Relaxed structures: Fm-3m NdSe(100) on R-3m Sb2Te2Se(0001)

5 cells of NdSe(100) on 6 of Sb2Te2Se(0001), with [011] along [1-210]; the film is strained by +3.6% and −0.3% in the plane and −0.2% along its normal. The learned potential PET-MAD placed the film on the substrate, for up to three pairs of terminations. DFT then relaxed up to 6 Å on each side of the interface, with the rest of the substrate held and the rest of the film rigid, and the same atoms of each slab alone.

The interface (20 Nd, 36 Sb, 38 Se and 36 Te atoms), relaxed in r2SCAN+rVV10:
130
Lattice="4.1991 0 0 0 21.8191 0 0 0 53.76" pbc="T T F"
Te 0.005 -0.001 6.993
Te 2.104 3.635 6.993
Te 0.005 7.272 6.993
Te 2.104 10.908 6.993
Te 0.005 14.545 6.993
Te 2.104 18.181 6.993
Sb 2.103 1.214 8.716
Sb 0.004 4.85 8.716
Sb 2.103 8.486 8.716
Sb 0.004 12.123 8.716
Sb 2.103 15.759 8.716
Sb 0.004 19.396 8.716
Se 0.006 2.427 10.513
Se 2.105 6.063 10.513
Se 0.006 9.7 10.513
Se 2.105 13.336 10.513
Se 0.006 16.973 10.513
Se 2.105 20.609 10.513
Sb 0 0 12.307
Sb 2.1 3.636 12.307
Sb 0 7.273 12.307
Sb 2.1 10.91 12.307
Sb 0 14.546 12.307
Sb 2.1 18.183 12.307
Te 2.1 1.212 14.041
Te 0 4.849 14.041
Te 2.1 8.485 14.041
Te 0 12.122 14.041
Te 2.1 15.758 14.041
Te 0 19.395 14.041
Te 0 2.424 17.15
Te 2.1 6.061 17.15
Te 0 9.697 17.15
Te 2.1 13.334 17.15
Te 0 16.97 17.15
Te 2.1 20.607 17.15
Sb 0 0 18.884
Sb 2.1 3.636 18.884
Sb 0 7.273 18.884
Sb 2.1 10.91 18.884
Sb 0 14.546 18.884
Sb 2.1 18.183 18.884
Se 2.1 1.212 20.666
Se 0 4.849 20.666
Se 2.1 8.485 20.666
Se 0 12.122 20.666
Se 2.1 15.758 20.666
Se 0 19.395 20.666
Sb 0 2.424 22.447
Sb 2.1 6.061 22.447
Sb 0 9.697 22.447
Sb 2.1 13.334 22.447
Sb 0 16.97 22.447
Sb 2.1 20.607 22.447
Te 0 0 24.181
Te 2.1 3.636 24.181
Te 0 7.273 24.181
Te 2.1 10.91 24.181
Te 0 14.546 24.181
Te 2.1 18.183 24.181
Te 2.1 1.212 27.291
Te 0 4.849 27.291
Te 2.1 8.485 27.291
Te 0 12.122 27.291
Te 2.1 15.758 27.291
Te 0 19.395 27.291
Sb 0 2.424 29.025
Sb 2.1 6.061 29.025
Sb 0 9.697 29.025
Sb 2.1 13.334 29.025
Sb 0 16.97 29.025
Sb 2.1 20.607 29.025
Se 2.167 18.296 30.563
Se 0.009 14.63 30.796
Se 2.085 10.859 30.858
Se 2.09 3.56 31.023
Se 4.192 7.253 30.972
Se 0.002 21.805 30.971
Sb 2.072 8.467 32.499
Sb 2.062 0.901 32.627
Sb 0.367 18.668 32.641
Sb 4.185 4.696 32.727
Sb 4.173 12.155 32.665
Sb 1.556 16.004 32.66
Te 2.169 20.249 34.345
Te 2.083 6.104 34.394
Te 4.175 9.833 34.407
Te 2.075 13.123 34.508
Te 4.177 2.335 34.564
Te 4.169 16.28 34.964
Nd 2.051 10.947 36.918
Nd 2.046 2.349 37.201
Nd 2.025 15.348 37.186
Nd 2.051 6.617 37.548
Nd 2.001 19.852 37.504
Se 4.121 0.165 37.576
Se 4.149 4.503 37.591
Se 4.15 8.796 37.63
Se 4.149 13.095 37.593
Se 4.08 17.729 37.743
Se 2.043 2.329 40.344
Se 2.049 11.019 40.335
Se 2.043 15.381 40.338
Nd 4.136 0.164 40.549
Se 2.05 6.68 40.482
Nd 4.148 13.187 40.54
Se 2.036 19.793 40.479
Nd 4.148 4.501 40.556
Nd 4.15 8.862 40.568
Nd 4.14 17.572 40.595
Se 4.144 0.135 43.437
Se 4.144 4.498 43.437
Se 4.144 8.862 43.437
Se 4.144 13.226 43.437
Se 4.144 17.59 43.437
Nd 2.045 2.317 43.467
Nd 2.045 6.681 43.467
Nd 2.045 11.045 43.467
Nd 2.045 15.408 43.467
Nd 2.045 19.772 43.467
Nd 4.144 0.136 46.337
Nd 4.144 4.5 46.337
Nd 4.144 8.864 46.337
Nd 4.144 13.227 46.337
Nd 4.144 17.591 46.337
Se 2.046 2.317 46.63
Se 2.046 6.681 46.63
Se 2.046 11.045 46.63
Se 2.046 15.409 46.63
Se 2.046 19.772 46.63

The strained slab of Fm-3m NdSe(100) alone (20 Nd and 20 Se atoms), relaxed in r2SCAN+rVV10:
40
Lattice="4.1991 0 0 0 21.8191 0 0 0 22.4" pbc="T T F"
Se 4.196 0.259 6.633
Se 4.196 4.622 6.634
Se 4.196 8.986 6.634
Se 4.196 13.35 6.634
Se 4.196 17.714 6.635
Nd 2.097 2.44 6.989
Nd 2.097 6.805 6.99
Nd 2.097 11.168 6.989
Nd 2.097 15.531 6.989
Nd 2.097 19.896 6.99
Nd 4.196 0.254 9.694
Nd 4.196 4.619 9.695
Nd 4.196 8.982 9.694
Nd 4.196 13.346 9.694
Nd 4.196 17.71 9.695
Se 2.096 2.437 9.81
Se 2.096 6.801 9.811
Se 2.096 11.164 9.81
Se 2.096 15.528 9.81
Se 2.096 19.892 9.811
Se 4.196 0.251 12.697
Nd 2.097 2.433 12.727
Se 4.196 4.614 12.697
Nd 2.097 6.797 12.727
Se 4.196 8.978 12.697
Nd 2.097 11.161 12.727
Se 4.196 13.342 12.697
Nd 2.097 15.524 12.727
Se 4.196 17.706 12.697
Nd 2.097 19.888 12.727
Nd 4.196 0.252 15.597
Nd 4.196 4.616 15.597
Nd 4.196 8.98 15.597
Nd 4.196 13.343 15.597
Nd 4.196 17.707 15.597
Se 2.099 2.433 15.89
Se 2.099 6.797 15.89
Se 2.099 11.161 15.89
Se 2.099 15.524 15.89
Se 2.099 19.888 15.89
